Relaxed structures: I4/mcm CuAl2(110) on R-3m PdCoO2(01-15)

3 cells of CuAl2(110) on 3 of PdCoO2(01-15), with [1-1-3] along [31-4-1]; the film is strained by −0.1% and −0.2% in the plane and +0.2% along its normal. The learned potential PET-MAD placed the film on the substrate, for up to three pairs of terminations. DFT then relaxed up to 6 Å on each side of the interface, with the rest of the substrate held and the rest of the film rigid, and the same atoms of each slab alone.

The interface (36 Al, 18 Co, 18 Cu, 36 O and 18 Pd atoms), relaxed in r2SCAN+rVV10:
126
Lattice="-4.2255 -7.1764 0 4.2255 -7.1764 0 0 0 38.4" pbc="T T F"
O -1.41 -9.588 7.621
O 1.407 -9.588 7.621
O -0.002 -2.412 7.621
Co -2.818 -8.421 7.839
Co -0.001 -8.421 7.839
Co 2.816 -8.421 7.839
O -1.409 -7.181 7.868
O 1.408 -7.181 7.868
O -0.001 -0.005 7.868
Pd -1.41 -11.152 8.787
Pd 1.407 -11.152 8.787
Pd -0.002 -3.976 8.787
O -2.817 -8.175 9.65
O 0 -8.175 9.65
O 2.817 -8.175 9.65
Co -0.002 -14.111 9.724
Co -1.41 -6.935 9.724
Co 1.407 -6.935 9.724
O -2.817 -5.682 9.854
O 0 -5.682 9.854
O 2.817 -5.682 9.854
Pd -0.001 -9.823 10.771
Pd -1.409 -2.647 10.771
Pd 1.408 -2.647 10.771
O 0 -13.961 11.629
O -1.408 -6.784 11.629
O 1.409 -6.784 11.629
Co -2.818 -5.547 11.75
Co -0.001 -5.547 11.75
Co 2.816 -5.547 11.75
O 0 -11.47 11.886
O -1.408 -4.293 11.886
O 1.409 -4.293 11.886
Pd -1.409 -8.426 12.758
Pd 1.409 -8.426 12.758
Pd 0 -1.25 12.758
O -2.816 -5.404 13.638
O -0.004 -5.401 13.638
O 2.816 -5.4 13.637
Co 0.002 -11.331 13.759
Co -1.409 -4.155 13.767
Co 1.405 -4.155 13.762
O -1.41 -10.078 13.884
O 1.41 -10.076 13.884
O -0.002 -2.898 13.896
Pd -2.812 -7.067 14.738
Pd -0.014 -7.06 14.738
Pd 2.82 -7.05 14.749
O 0.009 -11.195 15.644
O 1.402 -4.022 15.648
Co -1.409 -9.947 15.75
O -1.413 -4.026 15.658
Co 1.413 -9.92 15.764
Co -0.001 -2.744 15.775
O -2.8 -8.689 15.876
O -0.019 -8.684 15.863
O 2.821 -8.662 15.894
Pd 0.032 -12.861 16.748
Pd -1.447 -5.711 16.814
Pd 1.382 -5.691 16.752
O 1.442 -9.805 17.643
O -1.417 -9.882 17.657
O -0.026 -2.595 17.695
Co 0.001 -8.651 17.878
Co -2.8 -8.626 17.905
Co 2.802 -8.54 17.894
O -4.142 -7.284 18.035
O 1.315 -7.295 18.014
O -1.412 -7.263 18.393
Pd -0.13 -4.509 18.737
Pd 1.358 -11.668 18.934
Al -0.85 -10.564 19.181
Pd 2.998 -5.745 19.233
Al 0.193 -6.79 19.414
Al -2.991 -6.869 19.488
Al -0.015 -2.215 19.773
Al 1.441 -9.225 19.899
Al 1.455 -4.453 20.473
Al -1.52 -4.429 21.024
Al -1.733 -9.215 21.348
Al 2.485 -6.796 21.415
Cu 0.461 -12.738 21.587
Cu 0.361 -7.95 21.827
Cu 0.409 -0.78 21.869
Cu 0.478 -10.385 21.958
Cu 0.378 -3.167 22.204
Cu 0.351 -5.596 22.281
Al -1.769 -6.736 22.699
Al 2.498 -9.186 22.761
Al -1.6 -11.576 22.912
Al 1.141 -11.553 24.084
Al -0.276 -9.136 24.085
Al 3.968 -6.753 24.055
Al -2.992 -9.112 24.159
Al 1.254 -6.794 24.186
Al -0.4 -4.355 24.248
Al 2.539 -9.138 25.496
Al -1.686 -6.746 25.496
Al 2.539 -4.354 25.496
Cu 0.426 -12.725 26.273
Cu 0.425 -10.334 26.273
Cu 0.426 -7.941 26.273
Cu 0.425 -5.549 26.273
Cu 0.426 -3.157 26.273
Cu 0.425 -0.765 26.273
Al -1.685 -9.137 27.027
Al 2.54 -6.745 27.027
Al -1.685 -4.353 27.027
Al -0.324 -11.534 28.362
Al 1.17 -9.142 28.364
Al -3.055 -6.75 28.364
Al -0.324 -6.75 28.362
Al 1.17 -4.358 28.364
Al -0.324 -1.966 28.362
Al -1.685 -9.144 29.752
Al 2.541 -6.752 29.752
Al -1.685 -4.36 29.752
Cu 0.427 -12.732 30.469
Cu 0.428 -10.34 30.467
Cu 0.427 -7.947 30.469
Cu 0.428 -5.556 30.467
Cu 0.427 -3.163 30.469
Cu 0.428 -0.772 30.467
Al 2.541 -9.143 30.909
Al -1.685 -6.751 30.909
Al 2.541 -4.359 30.909

The strained slab of I4/mcm CuAl2(110) alone (36 Al and 18 Cu atoms), relaxed in r2SCAN+rVV10:
54
Lattice="-4.2255 -7.1764 0 4.2255 -7.1764 0 0 0 24" pbc="T T F"
Al -0.366 -11.523 6.437
Al 1.152 -9.13 6.437
Al -3.073 -6.738 6.437
Al -0.366 -6.738 6.437
Al 1.152 -4.346 6.437
Al -0.366 -1.954 6.437
Al -1.72 -9.13 7.653
Al 2.506 -6.738 7.653
Al -1.72 -4.346 7.653
Cu 0.393 -12.718 8.612
Cu 0.393 -10.326 8.611
Cu 0.393 -7.934 8.612
Cu 0.393 -5.542 8.611
Cu 0.393 -3.149 8.612
Cu 0.393 -0.757 8.611
Al 2.506 -9.13 9.302
Al -1.719 -6.738 9.302
Al 2.506 -4.346 9.302
Al 1.177 -11.521 10.718
Al -3.049 -9.129 10.718
Al -0.389 -9.129 10.718
Al 1.177 -6.737 10.718
Al 3.836 -6.737 10.718
Al -0.39 -4.345 10.718
Al 2.507 -9.13 12.075
Al -1.719 -6.737 12.075
Al 2.507 -4.345 12.075
Cu 0.394 -12.716 12.851
Cu 0.393 -10.325 12.851
Cu 0.394 -7.932 12.851
Cu 0.393 -5.54 12.851
Cu 0.394 -3.148 12.851
Cu 0.393 -0.756 12.851
Al -1.717 -9.128 13.605
Al 2.508 -6.736 13.605
Al -1.717 -4.344 13.605
Al -0.356 -11.525 14.94
Al 1.138 -9.133 14.942
Al -3.087 -6.741 14.942
Al -0.356 -6.741 14.94
Al 1.138 -4.349 14.942
Al -0.356 -1.957 14.94
Al -1.717 -9.136 16.33
Al 2.509 -6.743 16.33
Al -1.717 -4.351 16.33
Cu 0.395 -12.723 17.047
Cu 0.396 -10.332 17.046
Cu 0.395 -7.939 17.047
Cu 0.396 -5.547 17.046
Cu 0.395 -3.154 17.047
Cu 0.396 -0.763 17.046
Al 2.508 -9.134 17.487
Al -1.717 -6.742 17.487
Al 2.508 -4.35 17.487

The interface (36 Al, 18 Co, 18 Cu, 36 O and 18 Pd atoms), relaxed in r2SCAN+rVV10:
126
Lattice="-4.2255 -7.1764 0 4.2255 -7.1764 0 0 0 38.4" pbc="T T F"
Pd -1.403 -11.126 7.516
Pd 1.414 -11.126 7.516
Pd 0.006 -3.949 7.516
O -2.819 -8.21 8.191
O -0.002 -8.21 8.191
O 2.815 -8.21 8.191
Co -0.001 -14.216 8.399
Co -1.41 -7.04 8.399
Co 1.407 -7.04 8.399
O -2.819 -5.755 8.453
O -0.001 -5.755 8.453
O 2.816 -5.755 8.453
Pd -0.001 -9.776 9.402
Pd -1.409 -2.599 9.402
Pd 1.408 -2.599 9.402
O -0.001 -13.979 10.236
O -1.409 -6.803 10.236
O 1.408 -6.803 10.236
Co -2.819 -5.551 10.352
Co -0.002 -5.551 10.352
Co 2.815 -5.551 10.352
O -0.001 -11.475 10.489
O -1.409 -4.298 10.489
O 1.408 -4.298 10.489
Pd -1.408 -8.441 11.38
Pd 1.408 -8.441 11.38
Pd 0 -1.264 11.38
O -2.817 -5.409 12.237
O 0 -5.409 12.237
O 2.817 -5.409 12.237
Co -0.001 -11.339 12.374
Co -1.41 -4.162 12.374
Co 1.407 -4.162 12.374
O -1.409 -10.085 12.499
O 1.408 -10.085 12.499
O 0 -2.908 12.499
Pd -2.817 -7.044 13.378
Pd 0 -7.044 13.378
Pd 2.817 -7.044 13.378
O -0.004 -11.192 14.255
O -1.408 -4.022 14.259
O 1.407 -4.018 14.259
Co -1.411 -9.946 14.381
Co 1.407 -9.947 14.378
Co 0 -2.766 14.38
O -2.814 -8.683 14.51
O -0.005 -8.687 14.506
O 2.815 -8.688 14.513
Pd -0.016 -12.852 15.36
Pd -1.401 -5.688 15.385
Pd 1.408 -5.684 15.369
O -1.416 -9.809 16.277
O 1.407 -9.815 16.26
O 0.003 -2.619 16.259
Co -0.003 -8.561 16.377
Co 2.814 -8.556 16.382
Co -2.814 -8.537 16.379
O 1.397 -7.322 16.492
O -0.008 -0.123 16.487
O -1.395 -7.304 16.556
Pd 1.35 -11.51 17.38
Pd 0.04 -4.277 17.417
Pd -1.444 -11.426 17.506
O 0.048 -8.61 18.3
O -2.856 -8.508 18.305
O 2.82 -8.483 18.34
Co 1.38 -7.305 18.476
Co 4.179 -7.195 18.47
Co -1.339 -7.385 18.645
O 2.724 -5.947 18.674
O -2.68 -6.014 18.817
O -0.034 -5.908 18.873
Al 0.1 -10.215 19.154
Al -1.462 -4.649 19.318
Al 1.284 -2.828 19.317
Al 1.471 -5.427 19.878
Al 2.92 -8.336 20.175
Al -3.027 -7 20.367
Al -0.756 -8.145 21.116
Al -0.612 -3.43 21.437
Cu 1.342 -9.448 21.814
Cu 1.429 -7.044 21.847
Cu -2.717 -4.688 21.802
Al -0.659 -12.985 21.882
Cu -2.824 -9.291 21.964
Cu 1.487 -4.562 22.103
Cu -2.716 -6.972 22.597
Al -0.682 -10.457 22.794
Al -0.582 -5.826 22.825
Al 3.487 -8.289 22.96
Al 2.102 -10.68 24.101
Al 0.762 -8.273 24.119
Al 2.046 -5.843 24.218
Al 0.601 -3.446 24.187
Al -1.932 -8.362 24.328
Al 0.511 -12.962 24.376
Al -0.719 -10.668 25.574
Al 3.507 -8.276 25.574
Al -0.719 -5.884 25.574
Cu 1.393 -11.863 26.35
Cu -2.832 -9.471 26.35
Cu 1.393 -9.471 26.35
Cu -2.833 -7.079 26.35
Cu 1.393 -7.078 26.35
Cu 1.393 -4.687 26.35
Al -0.717 -13.059 27.105
Al -0.717 -8.275 27.105
Al -0.717 -3.49 27.105
Al -2.088 -10.672 28.442
Al 0.644 -10.672 28.44
Al 2.138 -8.28 28.442
Al -2.088 -5.888 28.442
Al 0.644 -5.887 28.44
Al 0.644 -1.103 28.44
Al -0.717 -13.066 29.829
Al -0.717 -8.282 29.829
Al -0.717 -3.498 29.829
Cu 1.395 -11.869 30.547
Cu -2.831 -9.477 30.547
Cu 1.395 -9.478 30.545
Cu -2.83 -7.086 30.545
Cu 1.395 -7.085 30.547
Cu 1.395 -4.694 30.545
Al -0.717 -10.673 30.987
Al 3.508 -8.281 30.987
Al -0.717 -5.889 30.987

The interface (36 Al, 18 Co, 18 Cu, 36 O and 18 Pd atoms), relaxed in r2SCAN+rVV10:
126
Lattice="-4.2255 -7.1764 0 4.2255 -7.1764 0 0 0 38.4" pbc="T T F"
O -1.41 -9.588 7.418
O 1.407 -9.588 7.418
O -0.002 -2.412 7.418
Co -2.818 -8.421 7.636
Co -0.001 -8.421 7.636
Co 2.816 -8.421 7.636
O -1.409 -7.181 7.665
O 1.408 -7.181 7.665
O -0.001 -0.005 7.665
Pd -1.41 -11.152 8.584
Pd 1.407 -11.152 8.584
Pd -0.002 -3.976 8.584
O -2.817 -8.175 9.447
O 0 -8.175 9.447
O 2.817 -8.175 9.447
Co -0.002 -14.111 9.521
Co -1.41 -6.935 9.521
Co 1.407 -6.935 9.521
O -2.817 -5.682 9.651
O 0 -5.682 9.651
O 2.817 -5.682 9.651
Pd -0.001 -9.823 10.568
Pd -1.409 -2.647 10.568
Pd 1.408 -2.647 10.568
O 0 -13.961 11.425
O -1.408 -6.784 11.425
O 1.409 -6.784 11.425
Co -2.818 -5.547 11.547
Co -0.001 -5.547 11.547
Co 2.816 -5.547 11.547
O 0 -11.47 11.683
O -1.408 -4.293 11.683
O 1.409 -4.293 11.683
Pd -1.409 -8.426 12.555
Pd 1.409 -8.426 12.555
Pd 0 -1.25 12.555
O -2.822 -5.4 13.436
O 0.005 -5.4 13.436
O 2.817 -5.397 13.434
Co -0.003 -11.324 13.565
Co -1.408 -4.151 13.556
Co 1.412 -4.147 13.565
O -1.408 -10.062 13.717
O 1.406 -10.078 13.669
O 0.003 -2.901 13.669
Pd 2.817 -7.045 14.537
Pd -2.819 -7.047 14.556
Pd 0.002 -7.047 14.556
O -1.408 -4.019 15.434
O -0.009 -11.182 15.453
O 1.418 -4.006 15.453
Co -1.408 -9.912 15.602
Co 1.397 -9.928 15.551
O 2.818 -8.695 15.635
Co 0.013 -2.752 15.551
O -2.812 -8.669 15.701
O -0.003 -8.669 15.701
Pd -0.047 -12.868 16.537
Pd -1.407 -5.733 16.524
Pd 1.458 -5.692 16.537
O 1.391 -9.8 17.412
O 0.02 -2.623 17.413
Co 2.818 -8.654 17.496
O -1.407 -9.707 17.633
Co -2.853 -8.451 17.646
Co 0.038 -8.451 17.645
O 1.534 -7.295 17.748
O 4.102 -7.295 17.749
O -1.407 -7.261 17.764
Pd 1.355 -11.641 18.42
Pd 0.058 -4.464 18.42
Pd -1.406 -11.687 18.81
Al 2.818 -6.864 19.089
Al -1.407 -9.274 19.5
Cu -3.431 -8.102 20.287
Cu 0.619 -8.103 20.287
Al -1.406 -4.515 20.256
Cu 0.653 -12.909 20.478
Cu 0.658 -10.466 20.539
Cu 0.76 -5.732 20.478
Cu 0.755 -3.29 20.54
Al 2.82 -9.011 20.928
Al -1.406 -7.009 21.22
Al -1.406 -11.719 21.309
Al -0.042 -14.129 22.511
Al 1.456 -6.952 22.511
Al 1.418 -11.738 22.617
Al -2.753 -9.29 22.559
Al -0.058 -9.289 22.558
Al -0.004 -4.561 22.617
Al 2.82 -9.307 23.853
Al -1.406 -11.724 24.012
Al -1.406 -6.956 23.984
Cu 0.704 -12.927 24.693
Cu 0.724 -10.522 24.692
Cu -3.541 -8.139 24.675
Cu 0.729 -8.139 24.676
Cu 0.71 -5.751 24.693
Cu 0.69 -3.345 24.692
Al -1.406 -9.335 25.487
Al 2.82 -6.943 25.487
Al -1.406 -4.551 25.487
Al -0.063 -11.73 26.81
Al 1.476 -9.338 26.811
Al -2.749 -6.946 26.811
Al -0.063 -6.945 26.81
Al 1.476 -4.554 26.811
Al -0.063 -2.161 26.81
Al -1.41 -9.342 28.204
Al 2.816 -6.949 28.204
Al -1.41 -4.557 28.204
Cu 0.702 -12.928 28.911
Cu 0.705 -10.534 28.91
Cu -3.52 -8.142 28.91
Cu 0.702 -8.143 28.911
Cu 0.705 -5.75 28.91
Cu 0.702 -3.359 28.911
Al -1.408 -11.731 29.803
Al 2.817 -9.339 29.803
Al -1.408 -6.947 29.803
Al 1.444 -11.732 31.048
Al -2.782 -9.34 31.048
Al 1.444 -6.948 31.048
Al -0.037 -14.128 31.052
Al -0.037 -9.344 31.052
Al -0.037 -4.559 31.052

The strained slab of I4/mcm CuAl2(110) alone (36 Al and 18 Cu atoms), relaxed in r2SCAN+rVV10:
54
Lattice="-4.2255 -7.1764 0 4.2255 -7.1764 0 0 0 24" pbc="T T F"
Al -1.403 -9.295 6.301
Al 2.822 -6.903 6.301
Al -1.403 -4.511 6.301
Cu 0.71 -12.883 6.863
Cu 0.709 -10.491 6.862
Cu -3.516 -8.099 6.862
Cu 0.71 -8.099 6.862
Cu 0.709 -5.707 6.862
Cu 0.71 -3.315 6.862
Al -1.403 -11.687 7.565
Al 2.822 -9.295 7.565
Al -1.403 -6.903 7.565
Al -0.046 -14.078 8.981
Al 1.466 -11.685 8.982
Al -2.76 -9.293 8.982
Al -0.046 -9.293 8.981
Al 1.466 -6.901 8.982
Al -0.046 -4.509 8.981
Al -1.404 -11.684 10.337
Al 2.822 -9.292 10.337
Al -1.404 -6.9 10.337
Cu 0.709 -12.88 11.113
Cu 0.708 -10.488 11.113
Cu -3.517 -8.096 11.113
Cu 0.709 -8.096 11.113
Cu 0.708 -5.704 11.113
Cu 0.709 -3.312 11.113
Al -1.404 -9.291 11.922
Al 2.821 -6.899 11.922
Al -1.404 -4.507 11.922
Al -0.061 -11.686 13.245
Al 1.478 -9.294 13.246
Al -2.747 -6.902 13.246
Al -0.061 -6.901 13.245
Al 1.478 -4.51 13.246
Al -0.061 -2.117 13.245
Al -1.408 -9.298 14.639
Al 2.818 -6.905 14.639
Al -1.408 -4.513 14.639
Cu 0.704 -12.883 15.346
Cu 0.707 -10.49 15.345
Cu -3.518 -8.098 15.345
Cu 0.704 -8.099 15.346
Cu 0.707 -5.706 15.345
Cu 0.704 -3.315 15.346
Al -1.407 -11.687 16.238
Al 2.819 -9.294 16.238
Al -1.406 -6.902 16.238
Al -0.035 -14.084 17.487
Al 1.446 -11.688 17.483
Al -2.78 -9.296 17.483
Al -0.035 -9.299 17.487
Al 1.445 -6.903 17.483
Al -0.035 -4.515 17.487
